Relaxed point defects in CdP2 (P43212)

Each is one defect in a periodic cell, named by the atoms that it adds and removes. Nearby atoms may have rearranged, and its site needn't be the most stable one. Unless it was free, the lattice is the bulk crystal's, which may come from another functional.

One interstitial B atom (BCd32P64, charge -1), loosely relaxed in r2SCAN:
97
Lattice="10.6356 0 0 0 10.6356 0 0 0 19.8375" pbc="T T T"
Cd 3.224 6.393 0.816
Cd 8.604 0.754 0.945
Cd 8.632 6.031 0.99
Cd 3.356 0.869 1.068
P 6.774 4.166 1.19
P 1.636 4.347 1.182
P 6.869 9.491 1.291
P 1.508 9.642 1.297
P 4.732 4.67 2.024
B 3.123 3.48 2.096
P 7.789 2.692 2.425
P 10.592 5.068 2.438
P 7.869 7.99 2.489
P 2.553 8.161 2.484
P 5.33 10.491 2.491
P 10.475 10.46 2.481
P 3.045 2.168 3.349
P 9.445 3.608 3.599
P 4.227 9.031 3.645
P 9.492 8.933 3.668
Cd 0.592 1.776 3.986
Cd 0.68 7.083 3.952
Cd 5.707 2.094 4.107
P 5.251 4.749 4.102
Cd 5.99 7.187 4.099
Cd 8.714 4.672 5.836
Cd 3.465 4.688 5.862
Cd 3.443 10.006 5.88
Cd 8.767 9.975 5.914
P 6.915 1.172 6.22
P 1.542 1.111 6.297
P 1.602 6.464 6.256
P 6.997 6.562 6.387
P 5.429 0.136 7.403
P 2.507 2.781 7.395
P 7.84 2.78 7.433
P 0.089 5.429 7.396
P 2.533 8.09 7.435
P 0.09 0.075 7.498
P 5.483 5.479 7.499
P 7.882 8.171 7.578
P 1.018 3.818 8.592
P 6.358 3.81 8.641
P 1.048 9.09 8.652
P 6.318 9.192 8.666
Cd 4.482 2.029 8.908
Cd 9.801 2.019 8.947
Cd 9.85 7.304 8.981
Cd 4.504 7.353 8.965
Cd 1.98 4.537 10.841
Cd 7.303 4.51 10.884
Cd 1.997 9.844 10.881
Cd 7.303 9.876 10.89
P 3.798 1.059 11.192
P 9.111 1.068 11.226
P 3.788 6.378 11.219
P 9.109 6.352 11.22
P 0.1 0.153 12.407
P 5.409 0.163 12.411
P 2.754 2.559 12.353
P 8.073 2.556 12.409
P 0.105 5.462 12.409
P 5.414 5.472 12.409
P 2.755 7.873 12.392
P 8.075 7.871 12.366
P 1.14 1.656 13.563
P 6.439 1.653 13.593
P 1.123 6.97 13.575
P 6.452 6.976 13.57
Cd 4.628 3.493 13.896
Cd 9.977 3.492 13.91
Cd 4.647 8.816 13.907
Cd 9.952 8.81 13.904
Cd 1.829 0.697 15.818
Cd 7.146 0.655 15.832
Cd 1.819 6.008 15.825
Cd 7.17 5.998 15.811
P 3.65 4.187 16.14
P 3.681 9.551 16.145
P 9.015 4.196 16.152
P 9 9.49 16.169
P 8.124 2.544 17.315
P 5.167 5.226 17.272
P 10.501 5.222 17.338
P 2.772 7.919 17.311
P 10.503 10.534 17.325
P 2.765 2.565 17.354
P 8.104 7.864 17.366
P 5.163 10.56 17.362
P 4.293 6.883 18.437
P 9.596 1.517 18.528
P 4.251 1.55 18.56
P 9.591 6.825 18.556
Cd 6.15 3.32 18.753
Cd 0.807 3.331 18.865
Cd 0.805 8.655 18.881
Cd 6.136 8.656 18.853

One interstitial B atom (BCd64P128, charge +1), loosely relaxed in r2SCAN:
193
Lattice="10.6356 10.6356 0 -10.6356 10.6356 0 0 0 19.8375" pbc="T T T"
Cd -7.383 11.107 0.677
Cd 3.273 6.449 0.851
Cd -2.009 11.427 0.93
Cd -1.988 16.736 0.931
Cd 3.343 16.718 0.946
Cd -1.999 6.117 0.97
Cd 8.656 11.396 0.982
Cd 3.342 11.475 0.97
P -3.749 14.846 1.232
P -3.79 4.268 1.317
P -9.186 9.403 1.314
P -3.853 9.628 1.287
P 6.811 9.57 1.309
P 1.49 9.658 1.311
P 1.507 14.901 1.298
P 1.573 4.432 1.396
P 2.296 2.46 1.993
P -5.569 15.654 2.221
P -2.805 8.123 2.442
B 3.44 3.857 2.45
P 7.812 8.028 2.455
P 2.465 8.153 2.526
P -5.523 10.525 2.456
P -0.14 10.535 2.507
P 5.201 10.492 2.513
P -2.788 13.367 2.468
P 2.539 13.413 2.486
P 7.874 13.388 2.471
P -0.126 15.8 2.486
P 5.219 15.81 2.506
P 2.556 18.632 2.51
P -0.128 21.026 2.505
P -0.15 5.181 2.575
P -1.133 3.624 3.7
P -6.472 8.991 3.661
P -1.194 9.027 3.65
P 4.129 9.015 3.681
P -1.176 14.312 3.659
P 4.168 14.318 3.673
P -1.191 19.548 3.673
Cd 0.699 1.783 3.953
Cd -4.646 7.162 4.005
Cd 5.903 7.184 4.033
Cd -4.701 12.46 3.999
Cd 0.65 12.495 4.034
Cd 5.978 12.488 4.014
P -6.201 14.614 4.042
Cd 0.647 17.735 4.032
Cd 0.59 7.187 4.067
Cd -1.851 4.628 5.944
Cd -7.167 9.934 5.926
Cd -1.873 9.962 5.929
Cd 8.771 9.976 5.894
Cd -1.87 15.262 5.935
Cd 3.465 15.263 5.942
Cd 3.457 9.957 5.974
Cd 3.47 4.803 6.212
P -8.977 11.789 6.234
P -3.683 6.452 6.259
P 1.589 6.511 6.319
P -3.719 11.762 6.264
P 1.619 11.772 6.276
P 6.942 11.787 6.262
P -3.732 17.063 6.285
P 1.616 17.066 6.283
P -5.193 5.423 7.42
P 7.83 8.089 7.422
P -5.212 10.725 7.436
P 0.102 10.742 7.426
P -10.509 10.759 7.376
P 5.442 10.755 7.43
P 0.102 16.043 7.442
P 2.523 2.766 7.481
P 0.098 5.429 7.462
P -2.794 8.077 7.465
P 2.506 8.106 7.532
P -2.808 13.382 7.463
P 2.513 13.392 7.484
P 7.838 13.395 7.477
P 2.51 18.704 7.466
P -5.158 16.109 7.597
P 1.007 3.794 8.636
P -4.302 9.106 8.629
P 6.36 9.143 8.616
P 0.998 14.419 8.641
P 6.334 14.439 8.629
P 0.999 19.768 8.596
P 0.988 9.146 8.664
P -4.276 14.405 8.677
Cd -0.841 17.953 8.95
Cd -0.818 1.969 8.956
Cd -6.139 7.297 8.964
Cd -0.833 7.317 8.993
Cd -6.134 12.609 8.978
Cd -0.834 12.607 8.975
Cd 4.5 12.63 8.984
Cd 4.516 7.389 9.053
Cd -3.338 4.505 10.885
Cd 1.973 4.498 10.888
Cd -8.67 9.826 10.859
Cd -3.341 9.806 10.884
Cd 1.978 9.83 10.906
Cd 7.315 9.832 10.883
Cd -3.315 15.134 10.912
Cd 1.977 15.129 10.886
P -1.53 6.34 11.236
P 3.782 6.338 11.239
P -1.525 11.64 11.226
P -6.851 11.651 11.221
P 3.802 11.656 11.231
P 9.122 11.666 11.223
P -1.526 16.99 11.217
P 3.794 16.961 11.215
P 0.104 0.128 12.419
P -5.218 5.44 12.424
P 0.099 5.443 12.425
P 5.419 5.445 12.422
P -2.562 7.847 12.396
P 2.756 7.85 12.396
P -5.223 10.754 12.41
P 0.099 10.76 12.436
P 5.434 10.765 12.423
P -7.876 13.162 12.383
P -2.553 13.151 12.382
P 2.766 13.164 12.389
P 8.089 13.173 12.386
P 0.096 16.087 12.411
P -2.557 18.493 12.387
P 2.75 18.478 12.353
P 1.136 1.632 13.583
P -4.187 6.947 13.589
P 1.131 6.953 13.583
P 6.449 6.958 13.577
P -4.183 12.259 13.569
P 1.138 12.274 13.584
P 6.469 12.272 13.587
P 1.138 17.588 13.572
Cd -0.669 3.472 13.932
Cd -6.014 8.773 13.888
Cd -0.676 8.781 13.926
Cd 4.644 8.796 13.915
Cd -5.988 14.097 13.909
Cd -0.674 14.105 13.9
Cd 4.65 14.1 13.926
Cd -0.67 19.43 13.927
Cd -3.46 5.984 15.838
Cd 1.856 6.004 15.822
Cd -8.807 11.283 15.826
Cd -3.445 11.259 15.782
Cd 1.849 11.32 15.832
Cd 7.195 11.336 15.848
Cd -3.466 16.613 15.809
Cd 1.849 16.605 15.815
P -6.979 9.458 16.14
P -1.641 14.792 16.149
P -1.615 4.175 16.199
P 3.68 4.17 16.162
P -1.615 9.473 16.186
P 3.694 9.519 16.166
P 9.026 9.516 16.193
P 3.691 14.805 16.181
P -5.433 10.482 17.249
P -0.117 5.249 17.33
P -0.119 10.528 17.338
P 5.2 10.551 17.332
P -2.527 13.149 17.326
P -5.438 15.823 17.321
P -0.141 15.827 17.312
P 5.199 15.838 17.339
P -2.532 18.506 17.346
P -2.491 2.552 17.423
P -2.522 7.863 17.391
P 2.791 7.897 17.356
P -7.831 13.167 17.352
P 2.793 13.188 17.386
P 2.785 18.476 17.368
P -0.104 21.161 17.383
P -6.339 6.825 18.537
P 4.334 6.859 18.469
P -6.306 12.095 18.463
P -1.03 12.15 18.527
P 4.302 12.16 18.547
P -1.053 17.436 18.51
P -0.977 1.535 18.596
P -1.013 6.843 18.562
Cd 6.162 8.679 18.848
Cd -4.484 13.912 18.818
Cd 0.792 19.201 18.844
Cd 0.887 3.408 18.851
Cd -4.511 8.65 18.857
Cd 0.813 8.67 18.888
Cd 0.806 13.963 18.868
Cd 6.146 13.968 18.882

One interstitial B atom (BCd64P128, charge +2, atomic moments summing to 0.5 μB), loosely relaxed in r2SCAN:
193
Lattice="10.6356 10.6356 0 -10.6356 10.6356 0 0 0 19.8375" pbc="T T T"
Cd -7.345 11.117 0.687
Cd 3.305 6.46 0.848
Cd -2.037 6.133 0.947
Cd -1.999 11.414 0.923
Cd 3.308 11.454 0.949
Cd 3.322 16.738 0.95
Cd 8.636 11.431 0.966
Cd -1.973 16.76 0.951
P -3.764 14.868 1.247
P -3.813 4.28 1.317
P -9.192 9.457 1.312
P -3.841 9.618 1.293
P 1.475 9.618 1.305
P 6.81 9.598 1.304
P 1.501 14.913 1.304
P 1.566 4.426 1.388
P 2.281 2.497 2.042
P -5.536 15.698 2.295
B 3.443 3.899 2.422
P -2.771 2.774 2.472
P -0.15 5.191 2.54
P -2.81 8.111 2.455
P 2.477 8.138 2.53
P 7.819 8.065 2.456
P -5.512 10.512 2.461
P -0.14 10.514 2.506
P 5.189 10.515 2.497
P -2.776 13.382 2.45
P 2.535 13.411 2.47
P -0.127 15.806 2.5
P 5.196 15.816 2.51
P 2.528 18.668 2.51
P -0.141 21.068 2.499
P -1.144 3.656 3.69
P -6.495 8.999 3.668
P -1.195 9.014 3.658
P 4.127 9.044 3.677
P -1.171 14.307 3.66
P 4.156 14.312 3.669
P -1.185 19.582 3.672
Cd 0.615 1.773 4.016
Cd -4.676 7.163 4.012
Cd -4.627 12.409 3.992
Cd 0.656 12.481 4.012
Cd 5.969 12.489 4.015
P -6.184 14.553 4.015
Cd 0.632 17.752 4.041
Cd 0.584 7.19 4.064
Cd 5.959 7.311 4.105
Cd -1.869 4.646 5.945
Cd -7.166 9.945 5.938
Cd -1.859 9.96 5.939
Cd 8.777 9.979 5.911
Cd -1.841 15.26 5.935
Cd 3.457 15.274 5.927
Cd 3.449 9.978 5.97
Cd 3.451 4.776 6.193
P -3.701 6.461 6.261
P 1.581 6.499 6.299
P -8.982 11.79 6.25
P -3.699 11.767 6.276
P 1.615 11.784 6.265
P 6.942 11.785 6.257
P -3.694 17.071 6.286
P 1.625 17.087 6.275
P 0.123 0.125 7.393
P -5.209 5.427 7.422
P 7.845 8.094 7.445
P -5.208 10.74 7.434
P 0.108 10.754 7.427
P 5.442 10.754 7.425
P 0.113 16.062 7.436
P 2.508 2.767 7.499
P 0.092 5.431 7.456
P -2.799 8.08 7.464
P 2.503 8.105 7.504
P -2.792 13.392 7.468
P 2.515 13.403 7.469
P 7.832 13.401 7.467
P 2.515 18.715 7.47
P -5.156 16.107 7.55
P 0.992 3.804 8.646
P -4.304 9.115 8.626
P 0.993 9.143 8.649
P 6.356 9.144 8.618
P 1.013 14.439 8.632
P 6.327 14.444 8.622
P 1.009 19.775 8.606
P -4.274 14.422 8.659
Cd -0.833 1.979 8.965
Cd -6.14 7.305 8.973
Cd -0.839 7.325 8.993
Cd 4.507 7.387 9.032
Cd -6.128 12.619 8.985
Cd -0.814 12.628 8.981
Cd 4.494 12.634 8.974
Cd -0.817 17.956 8.967
Cd -3.339 4.506 10.88
Cd 1.98 4.508 10.892
Cd -8.66 9.825 10.871
Cd -3.332 9.819 10.881
Cd 1.989 9.836 10.894
Cd 7.314 9.831 10.885
Cd -3.306 15.143 10.907
Cd 1.986 15.141 10.883
P -1.527 6.341 11.233
P 3.793 6.345 11.234
P -6.843 11.655 11.226
P -1.517 11.652 11.223
P 3.806 11.664 11.226
P 9.12 11.667 11.226
P -1.514 16.994 11.222
P 3.799 16.972 11.221
P 0.107 0.131 12.419
P -5.214 5.443 12.423
P 0.102 5.447 12.426
P 5.43 5.453 12.417
P -2.56 7.85 12.39
P 2.762 7.857 12.389
P -5.213 10.76 12.415
P 0.108 10.766 12.427
P 5.434 10.769 12.42
P -7.87 13.169 12.382
P -2.544 13.161 12.384
P 2.77 13.172 12.384
P 8.086 13.177 12.383
P 0.107 16.091 12.417
P -2.548 18.499 12.388
P 2.76 18.486 12.368
P 1.139 1.64 13.579
P -4.182 6.951 13.586
P 1.136 6.96 13.579
P 6.459 6.965 13.576
P -4.175 12.269 13.571
P 1.144 12.278 13.579
P 6.467 12.277 13.584
P 1.143 17.596 13.578
Cd -0.674 3.476 13.927
Cd -5.995 8.782 13.901
Cd -0.675 8.791 13.916
Cd 4.651 8.801 13.913
Cd -5.977 14.107 13.897
Cd -0.661 14.112 13.909
Cd 4.648 14.108 13.926
Cd -0.664 19.435 13.927
Cd -3.474 5.989 15.838
Cd 1.866 5.995 15.811
Cd -8.791 11.287 15.814
Cd -3.436 11.283 15.792
Cd 1.853 11.318 15.825
Cd 7.191 11.333 15.841
Cd -3.441 16.623 15.803
Cd 1.854 16.613 15.82
P -1.628 4.181 16.192
P 3.695 4.175 16.155
P -6.958 9.475 16.159
P -1.617 9.478 16.182
P 3.693 9.511 16.167
P 9.025 9.516 16.191
P -1.623 14.804 16.163
P 3.691 14.807 16.187
P -0.126 5.252 17.325
P -5.419 10.503 17.275
P -0.115 10.528 17.331
P 5.198 10.549 17.327
P -7.816 13.173 17.342
P -2.512 13.165 17.343
P -5.423 15.833 17.305
P -0.123 15.836 17.329
P 5.198 15.841 17.348
P -2.503 2.561 17.415
P -7.842 7.855 17.37
P -2.527 7.87 17.386
P 2.8 7.882 17.356
P 10.53 10.541 17.366
P 2.783 13.189 17.382
P -2.522 18.508 17.355
P -6.34 6.829 18.544
P 4.353 6.858 18.465
P -6.295 12.128 18.478
P -1.017 12.145 18.532
P 4.291 12.153 18.541
P -1.039 17.447 18.524
P -0.986 1.542 18.582
P -1.019 6.845 18.556
Cd 0.877 3.385 18.787
Cd 6.173 8.69 18.843
Cd -4.469 13.947 18.813
Cd 0.801 19.235 18.835
Cd -4.507 8.644 18.864
Cd 0.82 8.659 18.866
Cd 0.812 13.964 18.877
Cd 6.129 13.962 18.889

One interstitial Ni atom (Cd64NiP128, charge +2), relaxed in r2SCAN:
193
Lattice="10.6356 10.6356 0 -10.6356 10.6356 0 0 0 19.8375" pbc="T T T"
Ni 2.755 2.754 0
Cd -2.052 6.109 0.901
Cd 3.533 6.271 0.966
Cd -7.225 11.083 0.952
Cd -1.964 11.418 0.966
Cd 3.335 11.441 0.951
Cd 8.623 11.42 0.982
Cd 3.329 16.718 0.96
Cd -1.924 16.792 0.985
P 1.738 4.395 1.245
P -3.806 4.249 1.298
P -9.134 9.462 1.32
P -3.759 9.552 1.318
P 1.522 9.604 1.291
P 6.832 9.593 1.308
P 1.52 14.899 1.311
P -3.724 14.958 1.333
P 2.627 2.787 2.324
P -0.094 5.125 2.338
P -2.754 2.763 2.472
P -2.74 8.042 2.478
P 2.574 8.114 2.463
P 7.874 8.098 2.475
P -5.371 10.431 2.546
P -0.095 10.474 2.513
P 5.216 10.513 2.495
P -2.722 13.406 2.455
P 2.557 13.393 2.47
P -5.345 15.833 2.529
P -0.083 15.807 2.523
P 5.215 15.793 2.493
P 2.564 18.646 2.52
P -0.093 21.101 2.471
P -1.072 3.667 3.588
P -6.384 14.264 3.579
P -6.442 8.933 3.696
P -1.112 8.943 3.664
P 4.187 9.016 3.67
P -1.115 14.295 3.676
P 4.176 14.297 3.666
P -1.137 19.627 3.67
Cd 0.701 1.78 3.963
Cd -4.627 7.102 4.013
Cd 0.708 7.113 3.963
Cd 6.005 7.196 4.048
Cd -4.574 12.45 4
Cd 0.686 12.454 4.016
Cd 5.988 12.471 4.022
Cd 0.652 17.769 4.056
Cd -1.813 4.62 5.896
Cd 3.497 4.591 5.882
Cd -7.14 9.927 5.944
Cd -1.819 9.928 5.926
Cd 8.792 9.946 5.933
Cd 3.473 9.966 5.929
Cd -1.825 15.26 5.93
Cd 3.474 15.267 5.925
P 1.653 6.412 6.229
P -8.973 11.756 6.238
P -3.661 6.428 6.26
P -3.659 11.748 6.265
P 1.636 11.765 6.273
P 6.959 11.753 6.26
P -3.66 17.075 6.264
P 1.64 17.076 6.288
P 2.553 2.743 7.44
P -5.179 5.406 7.416
P 0.142 5.399 7.403
P 2.537 8.053 7.426
P -10.495 10.736 7.401
P -5.176 10.726 7.426
P 0.132 10.726 7.435
P 5.449 10.729 7.425
P 7.863 13.384 7.442
P -5.183 16.033 7.402
P 0.129 16.045 7.444
P -2.773 8.059 7.458
P 7.853 8.068 7.468
P -2.773 13.382 7.461
P 2.534 13.392 7.465
P 2.539 18.702 7.481
P 1.046 3.78 8.601
P -4.278 9.099 8.618
P 1.038 9.085 8.603
P 6.336 9.097 8.621
P -4.286 14.418 8.613
P 1.029 14.419 8.634
P 6.362 14.423 8.611
P 1.03 19.755 8.621
Cd 4.501 7.277 8.946
Cd -0.798 1.975 8.951
Cd -6.114 7.288 8.965
Cd -0.801 7.281 8.955
Cd -6.12 12.607 8.967
Cd -0.808 12.611 8.978
Cd 4.516 12.62 8.957
Cd -0.808 17.937 8.97
Cd -3.348 4.522 10.872
Cd 1.971 4.516 10.869
Cd -8.66 9.837 10.885
Cd -3.354 9.833 10.883
Cd 1.975 9.827 10.86
Cd 7.302 9.826 10.867
Cd -3.36 15.137 10.89
Cd 1.984 15.15 10.882
P -1.537 6.357 11.219
P 3.782 6.35 11.223
P -6.856 11.682 11.236
P -1.552 11.673 11.235
P 3.784 11.665 11.204
P 9.121 11.664 11.216
P -1.538 16.972 11.216
P 3.786 16.997 11.226
P 0.101 0.14 12.436
P -5.229 5.457 12.421
P 0.091 5.459 12.411
P 5.397 5.453 12.434
P -2.576 7.862 12.38
P 2.746 7.863 12.377
P -5.236 10.778 12.434
P 0.09 10.768 12.403
P 5.411 10.764 12.394
P -7.892 13.189 12.397
P -2.582 13.173 12.411
P 2.757 13.17 12.373
P 8.067 13.174 12.356
P 0.093 16.083 12.412
P -2.566 18.489 12.371
P 2.749 18.499 12.395
P 6.442 12.276 13.548
P 1.121 1.663 13.599
P -4.208 6.975 13.577
P 1.113 6.977 13.572
P 6.44 6.975 13.572
P -4.224 12.288 13.608
P 1.129 12.272 13.564
P 1.117 17.594 13.577
Cd -0.709 3.495 13.894
Cd -6.016 8.822 13.941
Cd -0.707 8.817 13.911
Cd 4.625 8.81 13.907
Cd -0.67 14.108 13.908
Cd 4.633 14.109 13.911
Cd -0.689 19.427 13.906
Cd -6.044 14.133 13.954
Cd -3.532 6.008 15.823
Cd 1.816 6.061 15.836
Cd 1.819 11.321 15.821
Cd 7.135 11.288 15.781
Cd -3.439 16.641 15.789
Cd 1.837 16.623 15.814
Cd -8.856 11.338 15.874
Cd -3.524 11.343 15.874
P -1.702 4.193 16.142
P -1.693 9.524 16.172
P 3.66 9.52 16.16
P 8.994 9.5 16.168
P -6.969 9.562 16.248
P -1.621 14.822 16.167
P 3.663 14.811 16.17
P 3.63 4.252 16.257
P -0.203 5.265 17.29
P 5.198 5.29 17.308
P -0.163 10.542 17.323
P 5.172 10.553 17.312
P 8.011 13.199 17.318
P -0.122 15.852 17.34
P 5.157 15.851 17.343
P -7.872 7.881 17.365
P -2.592 7.896 17.359
P 2.772 7.913 17.382
P 10.466 10.544 17.367
P -2.523 13.209 17.374
P 2.759 13.192 17.367
P -2.537 18.511 17.361
P -5.51 10.54 17.497
P -7.85 13.264 17.514
P -1.173 1.504 18.519
P -6.387 6.83 18.54
P -1.082 6.877 18.518
P 4.324 6.912 18.503
P -1.032 12.159 18.545
P 4.265 12.156 18.525
P -1.041 17.467 18.528
P -6.244 12.371 18.591
Cd 0.448 3.413 18.887
Cd -4.527 8.583 18.935
Cd 0.783 8.673 18.87
Cd 6.156 8.712 18.85
Cd 0.807 13.971 18.885
Cd 6.082 13.965 18.876
Cd -4.369 14.165 18.871
Cd 0.786 19.259 18.856

One interstitial Ni atom (Cd64NiP128, charge +1, atomic moments summing to 0.7 μB), relaxed in r2SCAN:
193
Lattice="10.6356 10.6356 0 -10.6356 10.6356 0 0 0 19.8375" pbc="T T T"
Ni 2.79 2.789 0
Cd -2.024 6.121 0.928
Cd 3.449 6.218 0.954
Cd -7.242 11.121 0.957
Cd -1.975 11.429 0.962
Cd 3.333 11.44 0.954
Cd 8.627 11.423 0.983
Cd 3.335 16.727 0.961
Cd -1.947 16.78 0.977
P 1.628 4.387 1.246
P -3.793 4.258 1.293
P -9.136 9.476 1.315
P -3.776 9.571 1.315
P 1.522 9.601 1.296
P 6.832 9.594 1.304
P 1.52 14.907 1.307
P -3.753 14.95 1.323
P 2.61 2.807 2.326
P -0.115 5.174 2.428
P -2.749 2.769 2.471
P -2.747 8.067 2.476
P 2.568 8.106 2.465
P 7.875 8.099 2.473
P -5.39 10.444 2.547
P -0.099 10.49 2.504
P 5.216 10.509 2.497
P -2.744 13.411 2.457
P 2.559 13.403 2.466
P -5.375 15.843 2.513
P -0.092 15.81 2.515
P 5.224 15.798 2.492
P 2.558 18.658 2.515
P -0.093 21.104 2.476
P -1.089 3.667 3.628
P -6.418 14.298 3.599
P -6.447 8.938 3.698
P -1.122 8.974 3.665
P 4.183 9.01 3.668
P -1.128 14.301 3.67
P 4.181 14.304 3.664
P -1.139 19.632 3.673
Cd 0.719 1.799 3.939
Cd -4.624 7.111 4.012
Cd 0.694 7.139 3.983
Cd 6.001 7.186 4.032
Cd -4.612 12.475 4.002
Cd 0.683 12.464 4.008
Cd 5.992 12.473 4.013
Cd 0.649 17.77 4.046
Cd -1.82 4.622 5.912
Cd 3.481 4.612 5.888
Cd -7.15 9.942 5.939
Cd -1.835 9.949 5.923
Cd 3.471 9.963 5.926
Cd 8.79 9.958 5.929
Cd -1.834 15.268 5.927
Cd 3.475 15.273 5.924
P 1.648 6.435 6.241
P -8.976 11.771 6.227
P -3.665 6.436 6.263
P -3.675 11.765 6.262
P 1.635 11.769 6.267
P 6.954 11.765 6.263
P -3.668 17.084 6.263
P 1.636 17.082 6.282
P 2.544 2.753 7.443
P -5.181 5.412 7.419
P 0.143 5.411 7.412
P 2.534 8.067 7.443
P -10.49 10.744 7.394
P -5.182 10.733 7.426
P 0.13 10.73 7.428
P 5.446 10.733 7.423
P -5.189 16.044 7.403
P 0.127 16.05 7.439
P -2.778 8.07 7.459
P 7.854 8.075 7.464
P -2.784 13.391 7.464
P 2.532 13.396 7.462
P 7.858 13.389 7.457
P 2.53 18.71 7.476
P 1.042 3.79 8.61
P -4.284 9.106 8.621
P 1.032 9.099 8.614
P 6.341 9.107 8.62
P -4.293 14.43 8.619
P 1.027 14.424 8.631
P 6.353 14.426 8.62
P 1.025 19.762 8.622
Cd -0.796 1.978 8.953
Cd -6.121 7.296 8.961
Cd -0.805 7.292 8.956
Cd 4.505 7.288 8.951
Cd -6.128 12.617 8.964
Cd -0.811 12.614 8.968
Cd 4.51 12.62 8.957
Cd -0.809 17.943 8.968
Cd -3.34 4.514 10.876
Cd 1.981 4.507 10.874
Cd -8.658 9.839 10.885
Cd -3.345 9.83 10.882
Cd 1.978 9.824 10.87
Cd 7.307 9.826 10.87
Cd -3.348 15.141 10.886
Cd 1.984 15.145 10.881
P 3.794 6.342 11.219
P -1.53 6.351 11.217
P -6.846 11.678 11.228
P -1.537 11.667 11.224
P 3.789 11.663 11.207
P 9.127 11.66 11.215
P -1.529 16.977 11.218
P 3.791 16.988 11.218
P 0.109 0.145 12.443
P 5.408 5.447 12.434
P -5.224 5.455 12.418
P 0.097 5.454 12.411
P -2.565 7.858 12.38
P 2.756 7.852 12.374
P -5.225 10.778 12.425
P 0.095 10.766 12.41
P 5.415 10.762 12.398
P -7.882 13.18 12.395
P -2.568 13.17 12.395
P 2.76 13.167 12.376
P 8.075 13.165 12.362
P 0.098 16.081 12.414
P -2.559 18.49 12.375
P 2.754 18.493 12.382
P 1.135 1.66 13.61
P -4.2 6.971 13.574
P 1.13 6.96 13.576
P 6.449 6.968 13.575
P -4.201 12.284 13.597
P 1.134 12.271 13.571
P 6.446 12.272 13.556
P 1.129 17.59 13.575
Cd -0.694 3.486 13.898
Cd -6.013 8.816 13.926
Cd -0.686 8.801 13.915
Cd 4.632 8.801 13.91
Cd -6.023 14.117 13.95
Cd -0.672 14.107 13.912
Cd 4.637 14.11 13.915
Cd -0.677 19.426 13.91
Cd -3.524 6.011 15.825
Cd 1.84 6.023 15.836
Cd 1.828 11.319 15.829
Cd 7.135 11.285 15.791
Cd -3.45 16.637 15.805
Cd 1.838 16.627 15.824
Cd -3.496 11.329 15.854
Cd -8.837 11.355 15.898
P -1.698 4.189 16.14
P 3.662 4.217 16.238
P -6.969 9.546 16.21
P -1.663 9.513 16.173
P 3.665 9.508 16.167
P 8.997 9.497 16.165
P -1.626 14.819 16.169
P 3.669 14.816 16.174
P -0.191 5.247 17.289
P 5.207 5.261 17.324
P -0.146 10.538 17.333
P 5.174 10.544 17.322
P 8.023 13.194 17.324
P -0.127 15.852 17.339
P 5.162 15.86 17.345
P -7.867 7.887 17.367
P -2.569 7.889 17.362
P 2.775 7.892 17.381
P -5.462 10.521 17.408
P 10.469 10.543 17.362
P -2.529 13.204 17.373
P 2.768 13.195 17.372
P -2.537 18.511 17.365
P -7.829 13.246 17.512
P -1.159 1.5 18.523
P -6.377 6.842 18.544
P -1.065 6.86 18.523
P 4.315 6.883 18.514
P -1.035 12.158 18.541
P 4.272 12.155 18.531
P -1.042 17.467 18.533
P -6.249 12.263 18.591
Cd 0.487 3.395 18.879
Cd -4.515 8.612 18.91
Cd 0.793 8.66 18.875
Cd 6.144 8.689 18.86
Cd 0.804 13.969 18.883
Cd 6.091 13.971 18.877
Cd -4.419 14.084 18.883
Cd 0.787 19.263 18.855

One interstitial N atom (Cd32NP64, charge -3), loosely relaxed in r2SCAN:
97
Lattice="10.6356 0 0 0 10.6356 0 0 0 19.8375" pbc="T T T"
N 6.082 6.289 0.458
Cd 8.434 6.06 0.754
Cd 3.056 6.063 0.883
Cd 3.312 0.824 0.993
Cd 8.69 0.824 0.999
P 7.018 3.931 1.314
P 1.392 4.228 1.34
P 1.524 9.559 1.291
P 6.861 9.661 1.306
P 5.433 5.406 1.808
P 7.925 8.121 2.397
P 2.545 2.781 2.54
P 10.412 5.155 2.495
P 2.53 8.053 2.475
P 5.201 10.478 2.515
P 10.582 10.498 2.503
P 7.869 2.567 2.705
P 4.168 3.745 3.629
P 4.209 8.912 3.643
P 9.501 9.005 3.641
P 9.505 3.641 3.753
Cd 6.008 6.953 3.77
Cd 0.682 1.836 4.011
Cd 0.625 7.107 3.972
Cd 5.738 1.848 4.096
Cd 3.398 4.534 5.849
Cd 8.732 4.633 5.932
Cd 3.459 9.915 5.866
Cd 8.741 9.953 5.864
P 6.87 6.43 6.195
P 1.613 1.101 6.281
P 6.89 1.105 6.278
P 1.581 6.408 6.265
P 0.091 0.066 7.412
P 0.084 5.392 7.448
P 5.389 5.385 7.382
P 2.487 8.047 7.445
P 7.801 8.047 7.407
P 5.405 0.06 7.453
P 2.482 2.728 7.5
P 7.796 2.734 7.47
P 6.296 3.79 8.623
P 0.989 9.086 8.622
P 6.32 9.064 8.624
P 0.97 3.757 8.651
Cd 9.772 1.946 8.939
Cd 4.468 7.257 8.922
Cd 9.763 7.291 8.934
Cd 4.472 1.968 8.958
Cd 1.97 4.495 10.875
Cd 7.259 4.511 10.873
Cd 1.967 9.817 10.864
Cd 7.268 9.791 10.884
P 3.772 1.031 11.225
P 9.081 1.006 11.202
P 3.788 6.33 11.207
P 9.071 6.354 11.211
P 8.057 2.532 12.349
P 0.086 0.129 12.398
P 5.398 0.124 12.413
P 2.753 2.545 12.393
P 5.397 5.439 12.44
P 0.079 5.452 12.384
P 2.75 7.843 12.357
P 8.053 7.845 12.411
P 6.435 1.639 13.554
P 1.099 1.65 13.552
P 1.137 6.928 13.561
P 6.427 6.938 13.616
Cd 9.932 3.492 13.905
Cd 9.986 8.776 13.921
Cd 4.613 3.476 14.009
Cd 4.603 8.792 13.954
Cd 7.188 0.691 15.809
Cd 1.838 0.764 15.828
Cd 7.111 6 15.93
Cd 1.886 6.141 15.9
P 3.57 9.541 16.128
P 9.054 9.541 16.146
P 9.006 4.198 16.152
P 3.71 4.267 16.248
P 5.143 10.609 17.215
P 8.135 2.544 17.333
P 10.52 5.239 17.295
P 8.153 7.928 17.343
P 10.548 10.559 17.337
P 2.779 2.619 17.373
P 2.947 7.881 17.366
P 5.266 5.185 17.482
P 4.258 1.505 18.515
P 9.614 1.519 18.527
P 9.654 6.872 18.5
Cd 0.966 8.618 18.753
Cd 6.189 8.878 18.784
Cd 6.17 3.233 18.877
Cd 0.793 3.359 18.871
P 4.932 6.724 19.135
